Relaxed structures: Fm-3m TbTe(100) on Fm-3m MgO(100)

4 cells of TbTe(100) on 9 of MgO(100), with [01-1] along [011]; the film is strained by +2.1% and +2.1% in the plane and −0.4% along its normal. The learned potential PET-MAD placed the film on the substrate, for up to three pairs of terminations. DFT then relaxed up to 6 Å on each side of the interface, with the rest of the substrate held and the rest of the film rigid, and the same atoms of each slab alone.

The interface (81 Mg, 81 O, 16 Tb and 16 Te atoms), relaxed in r2SCAN+rVV10:
194
Lattice="8.8772 0 0 0 8.8772 0 0 0 43.2" pbc="T T F"
Mg 2.956 0 6.728
Mg 5.915 0 6.728
Mg 8.875 0 6.728
O 1.477 1.479 6.712
O 4.436 1.479 6.712
O 7.396 1.479 6.712
Mg 2.956 2.959 6.728
Mg 5.915 2.959 6.728
Mg 8.875 2.959 6.728
O 1.477 4.438 6.712
O 4.436 4.438 6.712
O 7.396 4.438 6.712
Mg 2.956 5.918 6.728
Mg 5.915 5.918 6.728
Mg 8.875 5.918 6.728
O 1.477 7.397 6.712
O 4.436 7.397 6.712
O 7.396 7.397 6.712
O 2.956 -0.001 8.835
O 5.915 -0.001 8.835
O 8.874 -0.001 8.835
Mg 1.477 1.479 8.816
Mg 4.436 1.479 8.816
Mg 7.395 1.479 8.816
O 2.956 2.958 8.835
O 5.915 2.958 8.835
O 8.874 2.958 8.835
Mg 1.477 4.439 8.816
Mg 4.436 4.439 8.816
Mg 7.395 4.439 8.816
O 2.956 5.918 8.835
O 5.915 5.918 8.835
O 8.874 5.918 8.835
Mg 1.477 7.397 8.816
Mg 4.436 7.397 8.816
Mg 7.395 7.397 8.816
Mg 2.957 0 10.911
Mg 5.916 0 10.911
Mg 8.875 0 10.911
O 1.478 1.479 10.928
O 4.437 1.479 10.928
O 7.396 1.479 10.928
Mg 2.957 2.959 10.911
Mg 5.916 2.959 10.911
Mg 8.875 2.959 10.911
O 1.478 4.438 10.928
O 4.437 4.438 10.928
O 7.396 4.438 10.928
Mg 2.957 5.918 10.911
Mg 5.916 5.918 10.911
Mg 8.875 5.918 10.911
O 1.478 7.397 10.928
O 4.437 7.397 10.928
O 7.396 7.397 10.928
O 0 0 13.011
O 2.959 0 13.011
O 5.918 0 13.011
Mg 1.48 1.48 13.011
Mg 4.439 1.48 13.011
Mg 7.398 1.48 13.011
O 0 2.959 13.011
O 2.959 2.959 13.011
O 5.918 2.959 13.011
Mg 1.48 4.439 13.011
Mg 4.439 4.439 13.011
Mg 7.398 4.439 13.011
O 0 5.918 13.011
O 2.959 5.918 13.011
O 5.918 5.918 13.011
Mg 1.48 7.398 13.011
Mg 4.439 7.398 13.011
Mg 7.398 7.398 13.011
Mg 0 0 15.103
Mg 2.959 0 15.103
Mg 5.918 0 15.103
O 1.48 1.48 15.103
O 4.439 1.48 15.103
O 7.398 1.48 15.103
Mg 0 2.959 15.103
Mg 2.959 2.959 15.103
Mg 5.918 2.959 15.103
O 1.48 4.439 15.103
O 4.439 4.439 15.103
O 7.398 4.439 15.103
Mg 0 5.918 15.103
Mg 2.959 5.918 15.103
Mg 5.918 5.918 15.103
O 1.48 7.398 15.103
O 4.439 7.398 15.103
O 7.398 7.398 15.103
O 0 0 17.196
O 2.959 0 17.196
O 5.918 0 17.196
Mg 1.48 1.48 17.196
Mg 4.439 1.48 17.196
Mg 7.398 1.48 17.196
O 0 2.959 17.196
O 2.959 2.959 17.196
O 5.918 2.959 17.196
Mg 1.48 4.439 17.196
Mg 4.439 4.439 17.196
Mg 7.398 4.439 17.196
O 0 5.918 17.196
O 2.959 5.918 17.196
O 5.918 5.918 17.196
Mg 1.48 7.398 17.196
Mg 4.439 7.398 17.196
Mg 7.398 7.398 17.196
Mg 5.917 0.007 19.3
O 1.481 1.48 19.291
O 4.428 1.48 19.305
O 7.408 1.48 19.303
Mg -0.001 2.961 19.294
Mg 2.961 2.961 19.296
Mg 5.917 2.952 19.301
O 1.481 4.428 19.304
O 4.43 4.43 19.296
O 7.405 4.431 19.294
Mg 0.008 5.918 19.3
Mg 2.953 5.918 19.302
Mg 5.917 5.918 19.29
O 1.481 7.408 19.303
O 4.43 7.406 19.295
O 7.405 7.405 19.294
Mg -0.001 8.876 19.294
Mg 2.961 8.876 19.296
Mg 1.48 1.48 21.331
O 5.916 5.917 21.338
O 0.03 0.028 21.443
O 5.917 0.008 21.382
Mg 4.434 1.48 21.432
Mg 7.405 1.48 21.425
O 0.031 2.932 21.446
O 5.917 2.951 21.384
Mg 1.48 4.433 21.43
Mg 4.434 4.434 21.389
Mg 7.402 4.434 21.382
O 0.009 5.918 21.378
O 2.951 5.918 21.387
Mg 1.48 7.405 21.427
Mg 4.433 7.402 21.387
Mg 7.402 7.402 21.38
O 2.933 0.03 21.453
O 2.932 2.93 21.456
O 4.46 4.458 23.447
O 7.378 4.46 23.432
Mg 5.919 5.918 23.382
O 4.46 7.378 23.442
O 7.378 7.377 23.427
O 4.457 1.478 23.548
O 7.393 1.478 23.513
Mg 5.925 2.98 23.478
O 1.475 4.453 23.537
Mg 2.978 5.92 23.483
Mg 8.851 5.921 23.462
O 1.475 7.388 23.524
Mg 5.925 8.854 23.47
Mg 3.003 3.004 23.614
Mg 8.831 3.004 23.603
Mg 3.003 8.832 23.61
Mg 8.832 8.832 23.6
O 1.484 1.483 24.161
Tb 1.454 1.471 26.523
Te 8.007 3.62 26.611
Te 3.592 8.029 26.634
Te 8.053 8.161 26.593
Te 3.635 3.743 26.655
Tb 5.737 1.408 27.091
Tb 1.282 5.865 27.085
Tb 5.939 5.935 27.153
Tb 3.645 3.567 29.71
Tb 8.047 3.827 29.676
Tb 7.997 7.967 29.659
Tb 3.697 8.216 29.691
Te 1.329 1.438 29.764
Te 5.955 1.477 30.01
Te 1.502 5.916 30
Te 5.734 5.87 30.051
Te 3.63 3.676 32.769
Te 8.068 3.676 32.769
Te 3.63 8.114 32.769
Te 8.068 8.114 32.769
Tb 1.408 1.454 33.078
Tb 5.847 1.454 33.078
Tb 1.408 5.893 33.078
Tb 5.847 5.893 33.078
Tb 3.615 3.665 35.675
Tb 8.053 3.665 35.675
Tb 3.615 8.104 35.675
Tb 8.053 8.104 35.675
Te 1.396 1.444 36.194
Te 5.835 1.444 36.194
Te 1.396 5.883 36.194
Te 5.835 5.883 36.194

The strained slab of Fm-3m TbTe(100) alone (16 Tb and 16 Te atoms), relaxed in r2SCAN+rVV10:
32
Lattice="8.8772 0 0 0 8.8772 0 0 0 23.04" pbc="T T F"
Te 3.671 3.682 6.661
Te 8.101 3.673 6.659
Te 3.663 8.111 6.659
Te 8.112 8.122 6.658
Tb 1.454 1.465 7.253
Tb 5.879 1.451 7.255
Tb 1.441 5.89 7.254
Tb 5.895 5.905 7.254
Tb 3.665 3.669 9.77
Tb 8.113 3.688 9.769
Tb 3.679 8.127 9.769
Tb 8.097 8.108 9.768
Te 1.442 1.454 10.194
Te 5.896 1.466 10.196
Te 1.458 5.905 10.194
Te 5.88 5.892 10.196
Te 3.67 3.687 12.962
Te 8.109 3.687 12.962
Te 3.67 8.126 12.962
Te 8.109 8.126 12.962
Tb 1.449 1.466 13.271
Tb 5.887 1.466 13.271
Tb 1.449 5.905 13.271
Tb 5.887 5.905 13.271
Tb 3.655 3.677 15.868
Tb 8.094 3.677 15.868
Tb 3.655 8.115 15.868
Tb 8.094 8.115 15.868
Te 1.437 1.456 16.388
Te 5.876 1.456 16.388
Te 1.437 5.895 16.388
Te 5.876 5.895 16.388
